Relaxed structures: In0.9375Ga0.0625As/Al0.6875Ga0.3125As0.375Sb0.625 on In0.875Al0.125As(001)

Each layer is strained to the substrate's lattice, and an alloy is one quasirandom cell.

Bulk Al0.6875Ga0.3125As0.375Sb0.625, strained in its (001) plane (11 Al, 6 As, 5 Ga and 10 Sb atoms), relaxed in r2SCAN+rVV10:
32
Lattice="8.5334 0 0 0 8.5334 0 0 0 11.7923" pbc="T T T"
Al 4.263 4.266 0.58
Ga 4.264 0.012 0.727
Al 0.004 4.136 0.674
Al 0.003 0.106 0.826
As 2.164 0.043 2.143
As 6.37 0.044 2.14
Sb 2.163 4.243 2.172
Sb 6.37 4.239 2.166
Al 2.139 6.528 3.544
Al 6.394 6.526 3.541
Al 2.246 2.024 3.65
Al 6.288 2.023 3.648
Sb 0 2.09 5.112
As 4.267 2.094 5.091
Sb -0.001 6.446 5.11
Sb 4.266 6.423 5.111
Al 4.268 4.136 6.53
Al 4.27 0.116 6.565
Al 8.53 4.267 6.645
Ga 8.531 0.001 6.702
Sb 2.169 0.027 8.163
Sb 6.365 0.037 8.168
Sb 2.171 4.236 8.173
Sb 6.36 4.233 8.175
Ga 2.245 6.419 9.672
Ga 6.287 6.421 9.663
Ga 2.14 2.108 9.754
Al 6.398 2.114 9.791
As 0.007 2.084 11.112
As 4.261 2.105 11.112
As 4.268 6.433 11.112
Sb 8.532 6.422 11.105

A superlattice of the two layers (18 Al, 33 As, 7 Ga, 23 In and 15 Sb atoms), relaxed in r2SCAN:
96
Lattice="8.5334 0 0 0 8.5334 0 0 0 35.9477" pbc="T T T"
In 4.262 4.178 0.641
In 4.262 0.068 0.741
In 0.005 4.249 0.713
In 0.005 0.018 0.821
As 2.153 4.232 2.238
As 6.38 4.243 2.218
As 2.155 0.031 2.313
As 6.378 0.021 2.293
In 6.398 2.152 3.817
In 2.155 6.38 3.77
In 6.378 6.38 3.762
In 2.135 2.151 3.863
As 4.27 6.39 5.321
As 8.529 6.39 5.279
As 4.29 2.142 5.381
As 8.51 2.142 5.374
In 4.292 4.291 6.89
In 8.507 4.301 6.873
In 4.292 8.508 6.876
In 8.507 8.498 6.86
As 2.129 4.27 8.366
As 2.129 8.53 8.364
As 6.403 4.369 8.46
As 6.403 8.43 8.458
In 2.132 2.136 9.887
In 6.401 2.136 9.889
In 2.132 6.397 9.89
Ga 6.401 6.396 9.889
As 4.367 6.389 11.316
As 8.432 6.39 11.317
As 4.267 2.144 11.417
As 8.532 2.145 11.413
In 4.29 4.297 12.927
In 8.51 4.294 12.921
In 4.29 8.503 12.884
In 8.51 8.509 12.877
As 2.13 4.298 14.446
As 2.129 8.503 14.381
As 6.405 8.524 14.432
As 6.403 4.28 14.496
In 2.134 2.102 15.918
In 6.4 2.104 15.973
In 2.118 6.434 15.99
In 6.417 6.435 16.008
As 0.015 2.09 17.503
As 4.252 2.099 17.496
As 4.262 6.444 17.522
As 0.006 6.442 17.579
Al 4.26 4.267 18.733
Al 0.006 4.238 18.759
Al 0.005 0.03 18.921
Ga 4.261 0.009 18.896
As 2.145 0.029 20.273
As 6.388 0.031 20.263
Sb 6.388 4.249 20.279
Sb 2.145 4.251 20.291
Al 2.139 6.522 21.676
Al 6.393 6.522 21.668
Al 2.224 2.024 21.757
Al 6.31 2.024 21.75
As 4.269 2.095 23.175
Sb 8.532 2.091 23.236
Sb 4.267 6.422 23.232
Sb 8.531 6.443 23.232
Al 4.269 4.128 24.633
Al 4.271 0.125 24.666
Al 8.53 4.267 24.762
Ga 8.53 8.532 24.815
Sb 2.172 0.03 26.267
Sb 6.361 0.041 26.274
Sb 2.174 4.234 26.276
Sb 6.357 4.231 26.28
Ga 2.247 6.419 27.772
Ga 6.285 6.422 27.764
Ga 2.141 2.111 27.858
Al 6.398 2.117 27.895
As 0.006 2.089 29.213
As 4.263 2.106 29.21
As 4.268 6.43 29.209
Sb 8.532 6.421 29.207
Al 4.264 4.265 30.467
Ga 4.265 0.01 30.612
Al 0.003 4.136 30.573
Al 0.003 0.11 30.712
As 2.166 0.047 32.021
As 6.369 0.047 32.021
Sb 2.171 4.239 32.06
Sb 6.363 4.236 32.057
Al 2.134 6.532 33.418
Al 6.399 6.531 33.42
Al 2.266 2.018 33.539
Al 6.268 2.018 33.541
Sb 0.002 2.081 34.936
As 4.266 2.073 34.987
Sb 4.264 6.44 34.959
Sb 0.003 6.454 34.965
